Relaxed structures from a DFT study of MgCp2 adsorbed on Si(100)-(2×1), with one Cl on each dimer atom

They can include metastable forms and reference structures, such as a clean host or a free molecule. Learned potentials proposed many of the starting structures, and made any amorphous part.

A slab (C10Cl8H26MgSi56), relaxed in r2SCAN+rVV10 with the first 32 atoms held:
101
Lattice="10.8715 0 0 0 10.8715 0 0 0 32" pbc="T T F"
H 0.805 0.805 5.004
H 6.24 0.804 5
H 1.913 1.913 5.004
H 7.35 1.914 5
H 3.523 3.523 5.004
H 8.958 3.522 5
H 4.63 4.63 5.004
H 10.068 4.632 5
H 0.804 6.24 5
H 6.241 6.241 5.004
H 7.348 7.348 5.004
H 1.914 7.35 5
H 3.522 8.958 5
H 8.959 8.959 5.004
H 4.632 10.068 5
H 10.066 10.066 5.004
Si 0 0 5.927
Si 5.436 0 5.927
Si 2.718 2.718 5.927
Si 8.154 2.718 5.927
Si 0 5.436 5.927
Si 5.436 5.436 5.927
Si 2.718 8.154 5.927
Si 8.154 8.154 5.927
Si 4.077 1.359 7.286
Si 9.513 1.359 7.286
Si 1.359 4.077 7.286
Si 6.795 4.077 7.286
Si 4.077 6.795 7.286
Si 9.513 6.795 7.286
Si 1.359 9.513 7.286
Si 6.795 9.513 7.286
Si 8.132 0.022 8.643
Si 5.457 2.697 8.643
Si 10.85 2.74 8.643
Si 8.176 5.415 8.643
Si 2.696 5.458 8.643
Si 0.022 8.132 8.643
Si 5.414 8.176 8.643
Si 2.74 10.85 8.643
Si 1.36 1.36 9.922
Si 4.077 4.078 9.922
Si 6.795 6.795 9.922
Si 9.513 9.513 9.922
Si 6.795 1.36 10.076
Si 9.514 4.078 10.077
Si 1.36 6.795 10.077
Si 4.077 9.512 10.077
Si 0.001 0.001 11.244
Si 2.719 2.719 11.244
Si 5.436 5.436 11.244
Si 8.154 8.154 11.244
Si 5.436 0 11.472
Si 8.155 2.719 11.472
Si 0.001 5.437 11.474
Si 2.718 8.154 11.475
Si 9.579 1.296 12.723
Si 4.013 1.424 12.723
Si 1.425 4.011 12.726
Si 6.731 4.143 12.723
Si 4.144 6.731 12.726
Si 9.447 6.86 12.725
Si 6.86 9.448 12.723
Si 1.295 9.58 12.725
Si 2.216 0.506 13.937
Si 0.504 2.214 13.938
Si 4.937 3.218 13.936
Si 3.228 4.928 13.933
Si 7.65 5.939 13.938
Si 5.943 7.651 13.938
Si 10.364 8.663 13.931
Si 8.654 10.372 13.935
Cl 2.711 0.018 15.875
Cl 0.011 2.704 15.876
Cl 5.429 2.726 15.873
Cl 2.741 5.416 15.878
Cl 8.141 5.446 15.875
Cl 5.455 8.144 15.875
Cl 10.853 8.177 15.875
Cl 8.163 10.864 15.873
H 10.852 5.405 17.124
H 2.765 8.194 17.112
C 10.826 5.428 18.202
C 2.762 8.211 18.191
H 9.286 6.985 18.629
H 4.291 6.674 18.716
H 1.243 9.778 18.658
H 1.458 3.88 18.768
C 10.002 6.264 18.998
C 3.565 7.407 19.039
C 1.957 9.045 19.008
C 0.737 4.625 19.071
Mg 1.343 6.842 19.415
C 0.395 4.965 20.405
C 10.274 5.978 20.36
C 3.256 7.743 20.381
C 2.262 8.755 20.362
H 9.799 6.439 21.213
H 1.825 9.232 21.227
H 0.808 4.521 21.299
H 3.708 7.314 21.263

A slab (C10Cl8H26MgSi56), relaxed in r2SCAN+rVV10 with the first 32 atoms held:
101
Lattice="10.8715 0 0 0 10.8715 0 0 0 32" pbc="T T F"
H 0.805 0.805 5.004
H 6.24 0.804 5
H 1.913 1.913 5.004
H 7.35 1.914 5
H 3.523 3.523 5.004
H 8.958 3.522 5
H 4.63 4.63 5.004
H 10.068 4.632 5
H 0.804 6.24 5
H 6.241 6.241 5.004
H 7.348 7.348 5.004
H 1.914 7.35 5
H 3.522 8.958 5
H 8.959 8.959 5.004
H 4.632 10.068 5
H 10.066 10.066 5.004
Si 0 0 5.927
Si 5.436 0 5.927
Si 2.718 2.718 5.927
Si 8.154 2.718 5.927
Si 0 5.436 5.927
Si 5.436 5.436 5.927
Si 2.718 8.154 5.927
Si 8.154 8.154 5.927
Si 4.077 1.359 7.286
Si 9.513 1.359 7.286
Si 1.359 4.077 7.286
Si 6.795 4.077 7.286
Si 4.077 6.795 7.286
Si 9.513 6.795 7.286
Si 1.359 9.513 7.286
Si 6.795 9.513 7.286
Si 8.132 0.022 8.643
Si 5.457 2.696 8.642
Si 10.85 2.741 8.643
Si 8.176 5.415 8.643
Si 2.696 5.458 8.643
Si 0.022 8.132 8.643
Si 5.415 8.176 8.643
Si 2.74 10.85 8.642
Si 1.36 1.361 9.921
Si 4.076 4.077 9.922
Si 6.795 6.795 9.923
Si 9.512 9.512 9.923
Si 6.795 1.359 10.076
Si 9.514 4.079 10.077
Si 1.358 6.794 10.077
Si 4.077 9.513 10.076
Si 0.001 0.002 11.241
Si 2.718 2.719 11.245
Si 5.435 5.436 11.242
Si 8.154 8.154 11.247
Si 5.436 0 11.473
Si 8.155 2.719 11.472
Si 0.001 5.436 11.477
Si 2.718 8.153 11.472
Si 9.581 1.296 12.721
Si 4.012 1.424 12.724
Si 1.426 4.011 12.729
Si 6.729 4.142 12.722
Si 4.141 6.728 12.722
Si 9.447 6.861 12.73
Si 6.859 9.449 12.726
Si 1.295 9.58 12.72
Si 2.216 0.502 13.937
Si 0.505 2.211 13.94
Si 4.935 3.22 13.937
Si 3.225 4.931 13.94
Si 7.643 5.94 13.935
Si 5.933 7.652 13.935
Si 10.368 8.665 13.933
Si 8.656 10.376 13.935
Cl 2.714 0.004 15.871
Cl 8.163 0.01 15.868
Cl 0.019 2.697 15.88
Cl 5.431 2.722 15.871
Cl 2.739 5.415 15.88
Cl 8.125 5.439 15.877
Cl 5.431 8.145 15.87
Cl 0.001 8.183 15.874
H 10.859 5.438 17.09
H 8.055 8.259 17.305
C 0.049 5.428 18.167
C 8.11 8.228 18.381
H 1.61 6.966 18.593
H 9.432 3.865 18.736
H 9.654 9.771 18.843
H 6.603 6.672 18.909
C 10.166 4.6 19.036
C 0.903 6.235 18.96
C 7.346 7.389 19.23
C 8.956 9.025 19.194
Mg 9.579 6.807 19.473
C 0.678 5.904 20.321
C 10.556 4.894 20.368
C 8.713 8.677 20.548
C 7.718 7.666 20.57
H 1.184 6.337 21.172
H 10.173 4.423 21.261
H 9.193 9.114 21.412
H 7.307 7.199 21.453

A slab (C10Cl8H26MgSi56), relaxed in r2SCAN+rVV10 with the first 32 atoms held:
101
Lattice="10.8715 0 0 0 10.8715 0 0 0 32" pbc="T T F"
H 0.805 0.805 5.004
H 6.24 0.804 5
H 1.913 1.913 5.004
H 7.35 1.914 5
H 3.523 3.523 5.004
H 8.958 3.522 5
H 4.63 4.63 5.004
H 10.068 4.632 5
H 0.804 6.24 5
H 6.241 6.241 5.004
H 7.348 7.348 5.004
H 1.914 7.35 5
H 3.522 8.958 5
H 8.959 8.959 5.004
H 4.632 10.068 5
H 10.066 10.066 5.004
Si 0 0 5.927
Si 5.436 0 5.927
Si 2.718 2.718 5.927
Si 8.154 2.718 5.927
Si 0 5.436 5.927
Si 5.436 5.436 5.927
Si 2.718 8.154 5.927
Si 8.154 8.154 5.927
Si 4.077 1.359 7.286
Si 9.513 1.359 7.286
Si 1.359 4.077 7.286
Si 6.795 4.077 7.286
Si 4.077 6.795 7.286
Si 9.513 6.795 7.286
Si 1.359 9.513 7.286
Si 6.795 9.513 7.286
Si 8.132 0.022 8.643
Si 5.458 2.696 8.643
Si 10.85 2.74 8.642
Si 8.176 5.415 8.642
Si 2.696 5.457 8.643
Si 0.022 8.132 8.643
Si 5.415 8.176 8.643
Si 2.741 10.85 8.642
Si 1.362 1.361 9.92
Si 4.077 4.077 9.922
Si 6.796 6.796 9.922
Si 9.513 9.513 9.923
Si 6.795 1.359 10.077
Si 9.513 4.078 10.076
Si 1.36 6.795 10.076
Si 4.079 9.514 10.077
Si 0.003 0.002 11.24
Si 2.719 2.718 11.245
Si 5.437 5.436 11.243
Si 8.154 8.154 11.247
Si 5.436 0.001 11.477
Si 8.154 2.719 11.472
Si 0.001 5.436 11.472
Si 2.721 8.155 11.471
Si 9.582 1.296 12.719
Si 4.012 1.427 12.729
Si 1.425 4.013 12.724
Si 6.729 4.142 12.723
Si 4.143 6.73 12.723
Si 9.45 6.859 12.725
Si 6.862 9.448 12.729
Si 1.298 9.582 12.72
Si 2.213 0.506 13.94
Si 0.503 2.217 13.938
Si 4.932 3.227 13.94
Si 3.22 4.936 13.937
Si 7.654 5.934 13.937
Si 5.942 7.645 13.936
Si 10.377 8.656 13.933
Si 8.667 10.368 13.93
Cl 2.699 0.019 15.88
Cl 8.184 0.004 15.87
Cl 0.004 2.715 15.871
Cl 5.415 2.742 15.879
Cl 2.724 5.433 15.871
Cl 8.144 5.437 15.873
Cl 5.446 8.127 15.879
Cl 0.014 8.164 15.866
H 5.422 10.851 17.104
H 8.288 8.084 17.308
C 5.482 0.105 18.174
H 7.098 1.628 18.41
C 8.261 8.143 18.385
H 9.854 9.637 18.84
C 6.367 0.973 18.863
H 6.659 6.687 18.919
H 3.904 9.589 18.928
C 4.682 10.309 19.137
C 7.399 7.408 19.237
C 9.086 8.964 19.195
Mg 6.89 9.661 19.475
C 6.114 0.842 20.253
C 5.074 10.766 20.422
C 8.732 8.736 20.55
C 7.69 7.775 20.576
H 6.618 1.381 21.042
H 9.187 9.201 21.412
H 4.645 10.456 21.364
H 7.211 7.381 21.46

A slab (C10Cl8H26MgSi56), relaxed in r2SCAN+rVV10 with the first 32 atoms held:
101
Lattice="10.8715 0 0 0 10.8715 0 0 0 32" pbc="T T F"
H 0.805 0.805 5.004
H 6.24 0.804 5
H 1.913 1.913 5.004
H 7.35 1.914 5
H 3.523 3.523 5.004
H 8.958 3.522 5
H 4.63 4.63 5.004
H 10.068 4.632 5
H 0.804 6.24 5
H 6.241 6.241 5.004
H 7.348 7.348 5.004
H 1.914 7.35 5
H 3.522 8.958 5
H 8.959 8.959 5.004
H 4.632 10.068 5
H 10.066 10.066 5.004
Si 0 0 5.927
Si 5.436 0 5.927
Si 2.718 2.718 5.927
Si 8.154 2.718 5.927
Si 0 5.436 5.927
Si 5.436 5.436 5.927
Si 2.718 8.154 5.927
Si 8.154 8.154 5.927
Si 4.077 1.359 7.286
Si 9.513 1.359 7.286
Si 1.359 4.077 7.286
Si 6.795 4.077 7.286
Si 4.077 6.795 7.286
Si 9.513 6.795 7.286
Si 1.359 9.513 7.286
Si 6.795 9.513 7.286
Si 8.131 0.023 8.64
Si 5.454 2.705 8.643
Si 10.849 2.74 8.639
Si 2.697 5.458 8.643
Si 0.031 8.126 8.639
Si 5.414 8.175 8.642
Si 2.744 10.841 8.644
Si 8.171 5.416 8.651
Si 1.36 1.356 9.909
Si 4.079 4.089 9.932
Si 6.781 6.796 9.934
Si 9.519 9.507 9.904
Si 6.791 1.364 10.069
Si 9.518 4.076 10.078
Si 1.366 6.793 10.084
Si 4.079 9.501 10.086
Si 2.717 2.712 11.228
Si 8.166 8.153 11.227
Si 0 10.867 11.224
Si 5.412 5.46 11.281
Si 5.436 0.004 11.466
Si 8.145 2.724 11.465
Si 0.016 5.426 11.479
Si 2.731 8.135 11.499
Si 9.568 1.284 12.693
Si 4.008 1.431 12.71
Si 1.454 3.998 12.723
Si 6.724 4.154 12.72
Si 9.448 6.85 12.71
Si 6.875 9.453 12.697
Si 1.298 9.581 12.707
Si 4.114 6.708 12.824
Si 2.203 0.514 13.919
Si 0.476 2.212 13.907
Si 4.959 3.198 13.945
Si 7.655 5.941 13.946
Si 5.969 7.677 13.932
Si 10.373 8.652 13.901
Si 8.673 10.361 13.927
Si 3.193 4.891 14.065
Cl 5.72 2.452 15.714
H 1.382 5.298 15.7
Cl 10.751 2.716 15.813
C 2.463 5.208 15.841
Cl 10.857 8.13 15.84
Cl 2.7 0.018 15.865
Cl 8.155 5.474 15.882
Cl 5.684 8.384 15.855
Cl 8.292 10.834 15.892
H 3.075 7.388 16.087
C 3.13 6.375 16.464
H 2.534 3.049 16.553
C 2.889 4.061 16.68
C 3.935 5.921 17.474
C 3.773 4.493 17.611
H 4.627 6.524 18.045
H 3.787 9.239 18.233
H 1.183 9.921 18.209
H 4.279 3.879 18.342
Cl 0.176 5.448 18.282
Mg 1.784 6.967 18.655
C 3.038 8.919 18.945
C 1.666 9.278 18.93
C 3.26 8.087 20.071
C 1.044 8.678 20.054
H -0.001 8.754 20.315
H 4.208 7.673 20.382
C 2.024 7.94 20.756
H 1.862 7.371 21.66

The free adsorbate (C10H10Mg), relaxed in r2SCAN+rVV10:
21
C10H10Mg
Mg 0 0 0.008
C 1.91 0.897 0.979
C 0.917 1.909 0.96
C 0.616 2.203 -0.394
C 1.422 1.373 -1.212
C 2.222 0.566 -0.364
H 2.361 0.465 1.86
H 0.478 2.385 1.825
H -0.094 2.939 -0.741
H 1.434 1.365 -2.292
H 2.951 -0.164 -0.684
C -2.211 -0.579 -0.404
C -1.389 -1.417 -1.2
C -0.606 -2.217 -0.33
C -0.944 -1.874 1.004
C -1.936 -0.861 0.958
H -2.93 0.138 -0.771
H -1.372 -1.448 -2.279
H 0.112 -2.965 -0.63
H -0.529 -2.317 1.897
H -2.411 -0.397 1.81
